Relaxed crystal structures

Y6C2O2N (C2/m), relaxed in r2SCAN:
{"group": "C2/m", "cell": {"a": 6.118, "b": 10.549, "c": 6.063, "beta": 109.81}, "sites": [["Y", "4i", 0.2411, 0, 0.7672], ["Y", "8j", 0.2427, 0.1716, 0.242], ["C", "4g", 0, 0.3325, 0], ["O", "4h", 0, 0.1672, 0.5], ["N", "2a", 0, 0, 0]]}

ScHfCN (P4/mmm), relaxed in r2SCAN:
{"group": "P4/mmm", "cell": {"a": 3.239, "c": 4.568}, "sites": [["Hf", "1a", 0, 0, 0], ["C", "1c", 0.5, 0.5, 0], ["Sc", "1d", 0.5, 0.5, 0.5], ["N", "1b", 0, 0, 0.5]]}

Hf2Zr2Al3C6 (P63/mmc), relaxed in r2SCAN:
{"group": "P6_3/mmc", "cell": {"a": 3.33, "c": 32.855}, "sites": [["Hf", "4f", "1/3", "2/3", 0.0396], ["Zr", "4e", 0, 0, 0.1197], ["Al", "4f", "2/3", "1/3", 0.1889], ["Al", "2c", "1/3", "2/3", 0.25], ["C", "2a", 0, 0, 0], ["C", "4f", "2/3", "1/3", 0.0816], ["C", "4f", "1/3", "2/3", 0.1678], ["C", "2d", "2/3", "1/3", 0.25]]}

Zr7Al6C11 (R-3m), relaxed in r2SCAN:
{"group": "R-3m", "cell": {"a": 3.348, "c": 90.988}, "sites": [["Zr", "3a", 0, 0, 0], ["Zr", "6c", 0, 0, 0.3624], ["Zr", "6c", 0, 0, 0.4562], ["Zr", "6c", 0, 0, 0.1521], ["Al", "6c", 0, 0, 0.2795], ["Al", "6c", 0, 0, 0.0758], ["Al", "6c", 0, 0, 0.2354], ["C", "6c", 0, 0, 0.3181], ["C", "6c", 0, 0, 0.0464], ["C", "6c", 0, 0, 0.2574], ["C", "6c", 0, 0, 0.1055], ["C", "6c", 0, 0, 0.1969], ["C", "3b", 0, 0, 0.5]]}

Zr10Al9C16 (P63/mmc), relaxed in r2SCAN:
{"group": "P6_3/mmc", "cell": {"a": 3.348, "c": 88.29}, "sites": [["Zr", "4f", "1/3", "2/3", 0.015], ["Zr", "4e", 0, 0, 0.0452], ["Zr", "4e", 0, 0, 0.1419], ["Zr", "4f", "1/3", "2/3", 0.1718], ["Zr", "4f", "2/3", "1/3", 0.2017], ["Al", "4f", "2/3", "1/3", 0.0709], ["Al", "4f", "1/3", "2/3", 0.0936], ["Al", "4f", "2/3", "1/3", 0.1163], ["Al", "4e", 0, 0, 0.2273], ["Al", "2c", "1/3", "2/3", 0.25], ["C", "2a", 0, 0, 0], ["C", "4f", "2/3", "1/3", 0.0311], ["C", "4f", "1/3", "2/3", 0.063], ["C", "4f", "2/3", "1/3", 0.0936], ["C", "4f", "1/3", "2/3", 0.124], ["C", "4f", "2/3", "1/3", 0.156], ["C", "4e", 0, 0, 0.1875], ["C", "4f", "1/3", "2/3", 0.2195], ["C", "2b", 0, 0, 0.25]]}

Zr10Al9C16 (P63/mmc), relaxed in PBEsol:
{"group": "P6_3/mmc", "cell": {"a": 3.333, "c": 87.731}, "sites": [["Zr", "4f", "1/3", "2/3", 0.015], ["Zr", "4e", 0, 0, 0.045], ["Zr", "4e", 0, 0, 0.1419], ["Zr", "4f", "1/3", "2/3", 0.1717], ["Zr", "4f", "2/3", "1/3", 0.2016], ["Al", "4f", "2/3", "1/3", 0.0705], ["Al", "4f", "1/3", "2/3", 0.0935], ["Al", "4f", "2/3", "1/3", 0.1164], ["Al", "4e", 0, 0, 0.2271], ["Al", "2c", "1/3", "2/3", 0.25], ["C", "2a", 0, 0, 0], ["C", "4f", "2/3", "1/3", 0.0309], ["C", "4f", "1/3", "2/3", 0.0626], ["C", "4f", "2/3", "1/3", 0.0935], ["C", "4f", "1/3", "2/3", 0.1243], ["C", "4f", "2/3", "1/3", 0.1561], ["C", "4e", 0, 0, 0.1873], ["C", "4f", "1/3", "2/3", 0.2191], ["C", "2b", 0, 0, 0.25]]}

Zr10Al9C16 (P63mc), relaxed in r2SCAN:
{"group": "P6_3mc", "cell": {"a": 3.353, "c": 88.461}, "sites": [["Zr", "2b", "2/3", "1/3", 0.0484], ["Zr", "2b", "1/3", "2/3", 0.0785], ["Zr", "2a", 0, 0, 0.1089], ["Zr", "2a", 0, 0, 0.2327], ["Zr", "2b", "2/3", "1/3", 0.263], ["Zr", "2b", "1/3", "2/3", 0.2925], ["Zr", "2b", "1/3", "2/3", 0.3625], ["Zr", "2a", 0, 0, 0.392], ["Zr", "2b", "2/3", "1/3", 0.4218], ["Zr", "2b", "1/3", "2/3", 0.4519], ["Al", "2b", "1/3", "2/3", 0.0005], ["Al", "2a", 0, 0, 0.0229], ["Al", "2b", "2/3", "1/3", 0.1348], ["Al", "2b", "1/3", "2/3", 0.1605], ["Al", "2b", "2/3", "1/3", 0.1812], ["Al", "2b", "1/3", "2/3", 0.2067], ["Al", "2a", 0, 0, 0.3176], ["Al", "2b", "2/3", "1/3", 0.3371], ["Al", "2a", 0, 0, 0.4776], ["C", "2a", 0, 0, 0.0002], ["C", "2b", "1/3", "2/3", 0.0305], ["C", "2a", 0, 0, 0.0625], ["C", "2b", "2/3", "1/3", 0.0936], ["C", "2b", "1/3", "2/3", 0.1247], ["C", "2b", "2/3", "1/3", 0.1567], ["C", "2b", "1/3", "2/3", 0.1847], ["C", "2b", "2/3", "1/3", 0.2166], ["C", "2b", "1/3", "2/3", 0.2477], ["C", "2a", 0, 0, 0.279], ["C", "2b", "2/3", "1/3", 0.3127], ["C", "2a", 0, 0, 0.3423], ["C", "2b", "2/3", "1/3", 0.3758], ["C", "2b", "1/3", "2/3", 0.407], ["C", "2a", 0, 0, 0.438], ["C", "2b", "2/3", "1/3", 0.4697]]}
